Relaxed surfaces of YGe3Al3 (P63mc)

Miller indices refer to the conventional cell with roughly a = 4.2 Å, c = 20.3 Å. A slab's termination, or an adsorbate's site, needn't be the most stable one. Unless it was free, the lattice is the bulk crystal's, which may come from another functional.

A (0001) slab (6 Al, 6 Ge and 2 Y atoms), relaxed in r2SCAN with the first 7 atoms held:
14
Lattice="4.1329 0 0 -2.0665 3.5792 0 0 0 33.9114" pbc="T T F"
Y 0 0 13.345
Ge 0 2.386 15.18
Al 2.066 1.193 16.016
Al 0 2.386 17.896
Ge 2.066 1.193 18.562
Al 2.066 1.193 21.056
Ge 0 2.386 21.91
Ge 0 2.386 8.152
Al 2.066 1.193 8.786
Al 0 2.386 10.703
Ge 2.066 1.193 11.681
Y 0 0 23.56
Ge 2.066 1.193 25.601
Al 0 2.386 26.007

A (0001) slab (6 Al, 6 Ge and 2 Y atoms), relaxed in r2SCAN with the first 7 atoms held:
14
Lattice="4.1329 0 0 -2.0665 3.5792 0 0 0 33.2976" pbc="T T F"
Ge 2.066 1.193 12.019
Al 0 2.386 12.855
Al 2.066 1.193 14.735
Ge 0 2.386 15.402
Al 0 2.386 17.896
Ge 2.066 1.193 18.75
Y 0 0 20.431
Al 2.066 1.193 7.888
Ge 0 2.386 8.326
Y 0 0 10.285
Ge 0 2.386 22.186
Al 2.066 1.193 23.137
Al 0 2.386 25.001
Ge 2.066 1.193 25.698

A (10-10) slab (18 Al, 18 Ge and 6 Y atoms), relaxed in r2SCAN with the first 14 atoms held:
42
Lattice="4.1329 0 0 0 20.4913 0 0 0 27.2307" pbc="T T F"
Al 2.066 2.61 12.422
Ge 2.066 5.156 12.422
Al 2.066 7.65 12.422
Ge 2.066 12.019 12.422
Al 2.066 14.735 12.422
Ge 2.066 18.75 12.422
Y 0 10.185 13.615
Y 0 20.431 13.615
Ge 2.066 1.774 14.808
Al 2.066 4.49 14.808
Ge 2.066 8.504 14.808
Al 2.066 12.855 14.808
Ge 2.066 15.402 14.808
Al 2.066 17.896 14.808
Ge 2.066 15.313 7.244
Al 2.066 13.074 8.2
Al 2.066 17.488 8.373
Ge 0 11.852 8.77
Al 0 14.965 8.763
Ge 0 18.823 8.759
Y 2.066 20.362 10.13
Y 2.066 10.172 10.199
Ge 0 1.839 11.088
Ge 0 8.5 11.212
Al 0 12.823 11.16
Ge 0 15.401 11.231
Al 0 17.913 11.195
Al 0 4.274 11.45
Al 0 14.52 15.781
Ge 0 5.156 16
Al 0 7.668 16.036
Ge 0 18.745 16.019
Al 0 2.578 16.071
Ge 0 12.084 16.143
Y 2.066 20.418 17.031
Y 2.066 10.117 17.101
Ge 0 1.606 18.46
Al 0 4.719 18.468
Ge 0 8.577 18.472
Al 2.066 7.243 18.858
Al 2.066 2.828 19.031
Ge 2.066 5.067 19.987
